Relaxed structures from a DFT study of Rh on W's site at the 1/2⟨111⟩ screw dislocation in W (Im-3m)

They can include metastable forms and reference structures, such as a clean host or a free molecule. Learned potentials proposed many of the starting structures, and made any amorphous part.

The defect in the dipole's cell (RhW692), relaxed in PBEsol with the first 510 atoms held:
693
Lattice="27.0911 -24.573 1.3645 27.0911 24.573 -1.3645 0 0 8.1959" pbc="T T T"
W 27.739 21.22 -1.048
W 14.846 12.286 -0.56
W 38.057 12.286 -0.622
W 18.725 10.058 -0.394
W 18.725 14.513 -0.394
W 34.188 14.516 -0.444
W 18.73 5.598 -0.292
W 22.596 7.825 -0.271
W 30.321 7.82 -0.297
W 26.46 10.053 -0.285
W 22.595 12.285 -0.315
W 30.324 12.285 -0.341
W 26.46 14.517 -0.285
W 22.596 16.746 -0.27
W 30.321 16.75 -0.297
W 26.457 5.587 -0.202
W 26.457 18.983 -0.201
W 30.312 21.222 -0.164
W 18.73 1.13 -0.056
W 9.648 3.382 -0.082
W 22.593 3.359 -0.137
W 26.447 1.117 -0.048
W 26.448 23.455 -0.047
W 9.663 7.834 0.073
W 18.719 -3.354 0.215
W 14.889 -1.138 0.218
W 13.558 5.616 0.33
W 13.552 10.061 0.293
W 4.501 -1.111 0.377
W 50.966 -1.122 0.412
W 36.767 14.515 0.355
W 14.84 -5.6 0.491
W 8.349 1.134 0.536
W 17.436 7.83 0.506
W 17.432 12.285 0.46
W 32.9 12.285 0.502
W 32.897 16.749 0.546
W 38.052 -10.062 0.614
W 4.494 3.365 0.618
W 21.306 10.056 0.584
W 29.036 10.053 0.603
W 25.172 12.285 0.616
W 21.306 14.514 0.584
W 29.035 14.518 0.603
W 13.577 1.143 0.677
W 17.444 3.369 0.681
W 21.307 5.595 0.679
W 29.031 5.586 0.688
W 25.172 7.822 0.658
W 25.172 16.748 0.659
W 21.307 18.976 0.68
W 29.031 18.985 0.689
W 10.966 -7.831 0.756
W 10.956 -3.378 0.835
W 25.167 3.355 0.781
W 25.166 21.217 0.783
W 21.302 1.125 0.865
W 8.365 5.604 0.854
W 7.092 -5.594 1.009
W 29.011 -3.359 1.044
W 17.446 -1.116 1.026
W 25.157 -1.118 0.955
W 25.147 -18.984 1.107
W 25.147 -5.588 1.108
W 21.292 -3.351 1.072
W 12.257 3.415 1.137
W 12.257 7.837 1.137
W 32.874 -18.973 1.198
W 21.283 -16.751 1.203
W 29.008 -16.746 1.177
W 25.144 -14.517 1.191
W 21.28 -12.286 1.248
W 29.009 -12.286 1.222
W 25.144 -10.054 1.192
W 21.283 -7.821 1.204
W 29.009 -7.825 1.177
W 49.684 -3.36 1.23
W 7.067 -1.116 1.246
W 32.879 -14.514 1.3
W 32.879 -10.059 1.301
W 17.422 -5.593 1.263
W 16.141 10.059 1.327
W 35.477 12.286 1.317
W 16.141 14.512 1.328
W 17.416 -10.056 1.35
W 13.556 -3.378 1.437
W 3.211 1.126 1.408
W 16.149 5.603 1.419
W 35.476 16.746 1.351
W 13.547 -12.287 1.528
W 36.758 -12.287 1.467
W 13.547 -7.831 1.515
W 20.017 7.828 1.501
W 23.884 10.054 1.53
W 31.611 10.053 1.461
W 20.015 12.285 1.454
W 27.748 12.285 1.518
W 23.884 14.516 1.531
W 31.611 14.518 1.461
W 20.017 16.743 1.502
W 10.935 1.141 1.594
W 7.069 3.37 1.591
W 23.882 5.591 1.617
W 27.747 7.82 1.56
W 27.747 16.75 1.561
W 23.882 18.98 1.618
W 31.605 18.983 1.552
W 40.643 -10.062 1.658
W 16.163 1.133 1.737
W 20.019 3.365 1.655
W 27.739 3.351 1.683
W 27.739 21.22 1.684
W 9.673 -5.6 1.781
W 23.876 1.121 1.778
W 27.728 -23.452 1.859
W 20.012 -1.111 1.896
W 27.729 -1.121 1.861
W 10.956 5.617 1.943
W 23.865 -21.221 1.955
W 27.721 -18.98 2.021
W 27.722 -5.591 2.021
W 23.865 -3.352 1.955
W 23.857 -16.751 2.078
W 31.587 -16.744 2.137
W 27.72 -14.516 2.108
W 23.856 -12.286 2.12
W 27.72 -10.055 2.108
W 23.857 -7.821 2.079
W 31.587 -7.828 2.138
W 19.999 -5.588 2.088
W 5.793 -3.355 2.058
W 16.145 -3.365 2.138
W 9.624 -1.138 2.056
W 38.057 12.286 2.11
W 19.993 -14.518 2.177
W 31.589 -12.286 2.185
W 19.993 -10.054 2.177
W 1.929 -1.114 2.218
W 14.85 7.834 2.201
W 14.846 12.286 2.172
W 35.463 -14.513 2.311
W 16.127 -12.286 2.321
W 35.463 -10.06 2.311
W 16.128 -7.826 2.288
W 5.783 1.13 2.329
W 52.247 1.117 2.321
W 18.725 10.058 2.338
W 18.725 14.513 2.338
W 34.188 14.516 2.288
W 14.865 3.382 2.354
W 18.73 5.598 2.44
W 30.321 7.82 2.435
W 26.46 10.053 2.447
W 22.595 12.285 2.417
W 30.324 12.285 2.391
W 26.46 14.517 2.447
W 30.321 16.75 2.435
W 39.348 -12.287 2.501
W 12.256 -10.059 2.502
W 12.257 -5.603 2.502
W 12.258 -1.144 2.499
W 26.457 5.587 2.53
W 22.596 7.825 2.461
W 22.596 16.746 2.462
W 26.457 18.983 2.531
W 9.648 3.382 2.65
W 22.593 3.359 2.595
W 30.312 21.222 2.568
W 18.73 1.13 2.676
W 26.447 1.117 2.684
W 26.448 23.455 2.685
W 22.584 -1.114 2.787
W 9.663 7.834 2.805
W 26.437 -21.217 2.856
W 8.368 -3.366 2.867
W 18.719 -3.354 2.947
W 26.438 -3.355 2.857
W 22.573 -18.986 2.95
W 30.297 -18.976 2.959
W 26.432 -16.749 2.979
W 22.568 -14.518 3.035
W 26.432 -12.285 3.023
W 22.568 -10.053 3.035
W 26.432 -7.823 2.98
W 22.573 -5.587 2.95
W 30.297 -5.596 2.959
W 14.889 -1.138 2.95
W 13.552 10.061 3.025
W 34.168 -16.743 3.132
W 30.298 -14.515 3.054
W 18.704 -12.286 3.137
W 30.298 -10.057 3.055
W 18.707 -7.823 3.093
W 4.501 -1.111 3.109
W 50.966 -1.122 3.144
W 13.558 5.616 3.062
W 36.767 14.515 3.087
W 34.172 -12.286 3.178
W 14.84 -5.6 3.223
W 17.436 7.83 3.238
W 17.432 12.285 3.192
W 32.9 12.285 3.234
W 38.052 -14.512 3.345
W 14.837 -10.058 3.283
W 38.052 -10.062 3.346
W 8.349 1.134 3.268
W 21.306 10.056 3.316
W 29.036 10.053 3.335
W 25.172 12.285 3.348
W 21.306 14.514 3.316
W 29.035 14.518 3.335
W 32.897 16.749 3.278
W 13.577 1.143 3.409
W 4.494 3.365 3.35
W 17.444 3.369 3.413
W 21.307 5.595 3.411
W 29.031 5.586 3.42
W 25.172 7.822 3.39
W 25.172 16.748 3.391
W 21.307 18.976 3.412
W 29.031 18.985 3.421
W 10.966 -7.831 3.488
W 25.167 3.355 3.513
W 25.166 21.217 3.515
W 10.956 -3.378 3.567
W 21.302 1.125 3.597
W 8.365 5.604 3.586
W 7.092 -5.594 3.741
W 25.157 -1.118 3.687
W 29.011 -21.213 3.774
W 25.147 -18.984 3.839
W 25.147 -5.588 3.84
W 21.292 -3.351 3.804
W 29.011 -3.359 3.776
W 17.446 -1.116 3.758
W 32.874 -18.973 3.93
W 21.283 -16.751 3.935
W 29.008 -16.746 3.909
W 25.144 -14.517 3.923
W 25.144 -10.054 3.924
W 21.283 -7.821 3.936
W 29.009 -7.825 3.909
W 12.257 3.415 3.869
W 12.257 7.837 3.869
W 32.879 -14.514 4.032
W 21.28 -12.286 3.98
W 29.009 -12.286 3.954
W 32.879 -10.059 4.033
W 17.422 -5.593 3.995
W 49.684 -3.36 3.962
W 7.067 -1.116 3.978
W 35.477 12.286 4.049
W 17.416 -10.056 4.082
W 3.211 1.126 4.14
W 16.141 10.059 4.059
W 16.141 14.512 4.06
W 35.476 16.746 4.083
W 36.758 -12.287 4.199
W 13.547 -7.831 4.247
W 13.556 -3.378 4.169
W 16.149 5.603 4.151
W 20.017 7.828 4.233
W 31.611 10.053 4.193
W 20.015 12.285 4.186
W 31.611 14.518 4.193
W 20.017 16.743 4.234
W 13.547 -12.287 4.26
W 10.935 1.141 4.326
W 7.069 3.37 4.323
W 23.882 5.591 4.349
W 27.747 7.82 4.292
W 23.884 10.054 4.262
W 27.748 12.285 4.25
W 23.884 14.516 4.263
W 27.747 16.75 4.293
W 31.605 18.983 4.283
W 40.643 -10.062 4.39
W 20.019 3.365 4.387
W 27.739 3.351 4.415
W 23.882 18.98 4.35
W 27.739 21.22 4.416
W 9.673 -5.6 4.513
W 16.163 1.133 4.469
W 23.876 1.121 4.51
W 27.728 -23.452 4.591
W 20.012 -1.111 4.628
W 27.729 -1.121 4.593
W 23.865 -21.221 4.687
W 23.865 -3.352 4.687
W 10.956 5.617 4.675
W 27.721 -18.98 4.753
W 23.857 -16.751 4.81
W 27.72 -14.516 4.84
W 27.72 -10.055 4.84
W 23.857 -7.821 4.811
W 19.999 -5.588 4.82
W 27.722 -5.591 4.753
W 5.793 -3.355 4.79
W 9.624 -1.138 4.788
W 38.057 12.286 4.842
W 31.587 -16.744 4.869
W 19.993 -14.518 4.909
W 23.856 -12.286 4.852
W 31.589 -12.286 4.917
W 19.993 -10.054 4.909
W 31.587 -7.828 4.87
W 16.145 -3.365 4.87
W 14.85 7.834 4.933
W 14.846 12.286 4.904
W 35.463 -14.513 5.043
W 35.463 -10.06 5.043
W 16.128 -7.827 5.02
W 1.929 -1.114 4.95
W 34.188 14.516 5.02
W 16.127 -12.286 5.053
W 5.783 1.13 5.061
W 52.247 1.117 5.053
W 14.865 3.382 5.086
W 18.725 10.058 5.07
W 22.595 12.285 5.149
W 30.324 12.285 5.123
W 18.725 14.513 5.07
W 39.348 -12.287 5.233
W 12.256 -10.059 5.234
W 12.257 -5.603 5.234
W 12.258 -1.144 5.231
W 18.73 5.598 5.172
W 22.596 7.825 5.193
W 30.321 7.82 5.167
W 26.46 10.053 5.179
W 26.46 14.517 5.179
W 22.596 16.746 5.194
W 30.321 16.75 5.167
W 22.593 3.359 5.327
W 26.457 5.587 5.262
W 26.457 18.983 5.263
W 30.312 21.222 5.3
W 18.73 1.13 5.408
W 26.447 1.117 5.416
W 9.648 3.382 5.382
W 26.448 23.455 5.417
W 22.584 -1.114 5.519
W 9.663 7.834 5.537
W 26.437 -21.217 5.588
W 8.368 -3.366 5.599
W 26.438 -3.355 5.589
W 22.573 -18.986 5.682
W 30.297 -18.976 5.691
W 26.432 -16.749 5.711
W 26.432 -7.823 5.712
W 22.573 -5.587 5.682
W 30.297 -5.596 5.691
W 18.719 -3.354 5.679
W 14.889 -1.138 5.682
W 22.568 -14.518 5.767
W 30.298 -14.515 5.786
W 26.432 -12.285 5.755
W 22.568 -10.053 5.767
W 30.298 -10.057 5.786
W 18.707 -7.823 5.825
W 4.501 -1.111 5.841
W 13.558 5.616 5.794
W 13.552 10.061 5.757
W 36.767 14.515 5.819
W 34.168 -16.743 5.864
W 18.704 -12.286 5.869
W 34.172 -12.286 5.91
W 50.966 -1.122 5.876
W 17.432 12.285 5.924
W 14.837 -10.058 6.015
W 14.84 -5.6 5.955
W 8.349 1.134 6
W 17.436 7.83 5.97
W 21.306 10.056 6.048
W 32.9 12.285 5.966
W 21.306 14.514 6.048
W 32.897 16.749 6.01
W 38.052 -14.512 6.077
W 38.052 -10.062 6.078
W 13.577 1.143 6.141
W 4.494 3.365 6.082
W 17.444 3.369 6.145
W 21.307 5.595 6.143
W 25.172 7.822 6.122
W 29.036 10.053 6.067
W 25.172 12.285 6.08
W 29.035 14.518 6.067
W 25.172 16.748 6.123
W 21.307 18.976 6.144
W 10.966 -7.831 6.22
W 25.167 3.355 6.245
W 29.031 5.586 6.152
W 29.031 18.985 6.153
W 25.166 21.217 6.247
W 10.956 -3.378 6.299
W 21.302 1.125 6.329
W 8.365 5.604 6.318
W 25.157 -1.118 6.419
W 29.011 -21.213 6.506
W 7.092 -5.594 6.473
W 21.292 -3.351 6.536
W 29.011 -3.359 6.508
W 17.446 -1.116 6.49
W 25.147 -18.984 6.571
W 29.008 -16.746 6.641
W 29.009 -7.825 6.641
W 25.147 -5.588 6.572
W 12.257 3.415 6.601
W 12.257 7.837 6.601
W 32.874 -18.973 6.662
W 21.283 -16.751 6.667
W 25.144 -14.517 6.655
W 21.28 -12.286 6.712
W 29.009 -12.286 6.686
W 25.144 -10.054 6.655
W 21.283 -7.821 6.668
W 17.422 -5.593 6.727
W 49.684 -3.36 6.693
W 7.067 -1.116 6.71
W 32.879 -14.514 6.764
W 17.416 -10.056 6.814
W 32.879 -10.059 6.765
W 16.141 10.059 6.791
W 35.477 12.286 6.781
W 16.141 14.512 6.792
W 35.476 16.746 6.815
W 36.758 -12.287 6.931
W 13.556 -3.378 6.901
W 3.211 1.126 6.872
W 16.149 5.603 6.883
W 31.611 10.053 6.925
W 20.015 12.285 6.918
W 31.611 14.518 6.926
W 13.547 -12.287 6.992
W 13.547 -7.831 6.979
W 20.017 7.828 6.965
W 27.747 7.82 7.024
W 23.884 10.054 6.994
W 27.748 12.285 6.982
W 23.884 14.516 6.995
W 20.017 16.743 6.966
W 27.747 16.75 7.025
W 31.605 18.983 7.016
W 40.643 -10.062 7.122
W 10.935 1.141 7.058
W 7.069 3.37 7.055
W 20.019 3.365 7.119
W 27.739 3.351 7.147
W 23.882 5.591 7.081
W 23.882 18.98 7.082
W 9.673 -5.6 7.245
W 16.163 1.133 7.201
W 23.876 1.121 7.242
W 27.728 -23.452 7.323
W 27.729 -1.121 7.325
W 23.865 -21.221 7.419
W 23.865 -3.352 7.419
W 20.012 -1.111 7.36
W 10.956 5.617 7.407
W 27.721 -18.98 7.485
W 23.857 -16.751 7.542
W 23.857 -7.821 7.543
W 27.722 -5.591 7.485
W 5.793 -3.355 7.522
W 9.624 -1.138 7.52
W 31.587 -16.744 7.601
W 19.993 -14.518 7.641
W 27.72 -14.516 7.572
W 23.856 -12.286 7.584
W 31.589 -12.286 7.649
W 19.993 -10.054 7.641
W 27.72 -10.055 7.572
W 31.587 -7.828 7.602
W 19.999 -5.588 7.552
W 16.145 -3.365 7.602
W 1.929 -1.114 7.682
W 14.85 7.834 7.665
W 35.463 -14.513 7.775
W 16.127 -12.286 7.785
W 35.463 -10.06 7.775
W 16.128 -7.827 7.752
W 5.783 1.13 7.793
W 52.247 1.117 7.785
W 14.865 3.382 7.819
W 39.348 -12.287 7.966
W 12.256 -10.059 7.966
W 12.257 -5.603 7.966
W 12.258 -1.144 7.963
W 26.437 -21.217 8.32
W 8.368 -3.366 8.331
W 26.438 -3.355 8.321
W 22.584 -1.114 8.251
W 22.573 -18.986 8.414
W 30.297 -18.976 8.423
W 26.432 -16.749 8.443
W 26.432 -7.823 8.444
W 22.573 -5.587 8.414
W 30.297 -5.596 8.423
W 22.568 -14.518 8.499
W 30.298 -14.515 8.518
W 26.432 -12.285 8.487
W 22.568 -10.053 8.499
W 30.298 -10.057 8.519
W 34.168 -16.743 8.596
W 18.704 -12.286 8.601
W 34.172 -12.286 8.642
W 18.707 -7.823 8.557
W 14.837 -10.058 8.748
W 38.052 -14.512 8.809
W 29.011 -21.213 9.238
W 34.189 10.054 -0.44
W 30.311 3.35 -0.158
W 44.514 5.589 -0.116
W 40.676 3.338 0.024
W 34.164 -3.366 0.239
W 40.636 7.818 0.15
W 47.109 -3.367 0.284
W 38.052 -1.079 0.251
W 43.257 -1.127 0.345
W 36.768 5.581 0.441
W 36.769 10.054 0.36
W 47.107 1.109 0.518
W 38.048 -5.604 0.581
W 32.898 7.821 0.553
W 32.88 3.351 0.711
W 43.249 3.356 0.735
W 47.091 5.589 0.716
W 41.939 -7.831 0.833
W 36.704 1.135 0.769
W 29.019 1.113 0.857
W 43.218 7.823 0.917
W 41.947 -3.361 0.981
W 32.874 -1.132 0.978
W 45.819 -5.601 1.07
W 39.346 5.575 1.145
W 39.348 10.054 1.139
W 32.877 -5.598 1.204
Rh 39.333 1.21 1.189
W 17.414 -14.52 1.349
W 36.75 -3.357 1.293
W 45.822 -1.133 1.294
W 36.756 -7.83 1.44
W 49.676 1.113 1.417
W 35.477 7.824 1.361
W 41.985 1.13 1.487
W 35.444 3.358 1.539
W 45.814 3.351 1.563
W 31.604 5.588 1.56
W 40.647 -5.605 1.693
W 31.588 1.11 1.755
W 41.924 5.577 1.84
W 44.525 -7.83 1.869
W 35.441 -1.125 1.925
W 41.926 10.053 1.917
W 31.586 -3.365 1.989
W 44.532 -3.367 2.035
W 40.646 -1.078 2.026
W 38.059 7.819 2.131
W 35.459 -5.598 2.226
W 48.395 -1.129 2.224
W 38.009 3.347 2.267
W 34.19 10.053 2.292
W 44.538 1.111 2.362
W 48.384 3.35 2.432
W 34.18 5.59 2.393
W 39.348 -7.833 2.502
W 39.356 -3.391 2.504
W 34.142 1.114 2.644
W 30.31 3.351 2.574
W 44.51 5.589 2.614
W 43.235 -5.599 2.778
W 30.302 -1.127 2.781
W 40.63 3.336 2.768
W 40.636 7.819 2.88
W 34.163 -3.367 2.967
W 47.109 -3.367 3.015
W 38.029 -1.13 2.993
W 18.706 -16.752 3.088
W 34.17 -7.829 3.136
W 43.244 -1.13 3.067
W 36.769 10.055 3.092
W 47.105 1.109 3.248
W 36.756 5.601 3.173
W 38.049 -5.605 3.31
W 32.898 7.822 3.285
W 32.878 3.352 3.445
W 47.09 5.588 3.447
W 36.671 1.124 3.496
W 43.237 3.357 3.468
W 41.939 -7.832 3.564
W 29.019 1.113 3.589
W 43.216 7.82 3.647
W 41.952 -3.372 3.708
W 32.872 -1.132 3.711
W 45.819 -5.6 3.801
W 32.877 -5.598 3.935
W 39.299 1.141 3.93
W 39.343 5.582 3.872
W 39.348 10.054 3.87
W 36.739 -3.375 4.025
W 45.825 -1.134 4.024
W 17.414 -14.518 4.081
W 49.676 1.113 4.148
W 35.479 7.821 4.094
W 36.756 -7.831 4.172
W 41.971 1.128 4.239
W 35.447 3.362 4.273
W 45.811 3.352 4.294
W 31.605 5.588 4.292
W 40.648 -5.611 4.428
W 31.588 1.11 4.489
W 44.525 -7.83 4.601
W 41.926 5.583 4.569
W 41.926 10.053 4.65
W 31.585 -3.366 4.722
W 35.434 -1.139 4.666
W 44.532 -3.369 4.766
W 40.675 -1.132 4.756
W 38.059 7.823 4.867
W 35.459 -5.6 4.959
W 48.393 -1.128 4.956
W 38.037 3.367 4.979
W 34.19 10.054 5.024
W 44.544 1.108 5.085
W 34.18 5.592 5.128
W 39.347 -7.834 5.234
W 39.348 -3.403 5.234
W 48.383 3.351 5.163
W 30.311 3.35 5.307
W 44.514 5.592 5.345
W 34.155 1.109 5.381
W 43.236 -5.602 5.511
W 30.302 -1.127 5.513
W 40.657 3.366 5.511
W 40.636 7.822 5.61
W 34.164 -3.368 5.703
W 47.11 -3.368 5.747
W 38.023 -1.139 5.712
W 18.705 -16.751 5.82
W 43.265 -1.142 5.798
W 36.77 10.053 5.823
W 34.17 -7.828 5.868
W 36.768 5.584 5.908
W 38.047 -5.61 6.042
W 47.107 1.109 5.979
W 32.899 7.822 6.016
W 36.728 1.129 6.22
W 32.884 3.351 6.176
W 43.247 3.361 6.198
W 47.091 5.589 6.179
W 41.939 -7.832 6.297
W 29.02 1.113 6.321
W 41.957 -3.376 6.444
W 32.872 -1.133 6.443
W 43.216 7.821 6.38
W 45.819 -5.6 6.534
W 39.373 1.133 6.642
W 39.352 5.582 6.612
W 39.348 10.054 6.604
W 32.876 -5.598 6.668
W 17.414 -14.518 6.812
W 36.745 -3.371 6.763
W 45.825 -1.133 6.758
W 35.479 7.821 6.827
W 36.756 -7.831 6.905
W 49.676 1.113 6.88
W 42.027 1.119 6.96
W 35.457 3.358 7.002
W 45.817 3.352 7.025
W 31.605 5.587 7.024
W 40.646 -5.606 7.16
W 31.59 1.109 7.221
W 44.525 -7.83 7.333
W 41.937 5.6 7.305
W 35.453 -1.13 7.398
W 41.927 10.054 7.381
W 31.587 -3.366 7.454
W 44.533 -3.369 7.502
W 40.675 -1.138 7.474
W 38.06 7.819 7.596
W 35.461 -5.596 7.691
W 48.394 -1.128 7.688
W 38.056 3.343 7.723
W 44.554 1.112 7.823
W 48.385 3.35 7.896
W 34.183 5.589 7.858
W 39.347 -7.833 7.967
W 39.34 -3.392 7.965
W 34.156 1.112 8.104
W 43.236 -5.6 8.244
W 30.3 -1.127 8.245
W 18.706 -16.75 8.551
W 34.17 -7.829 8.6
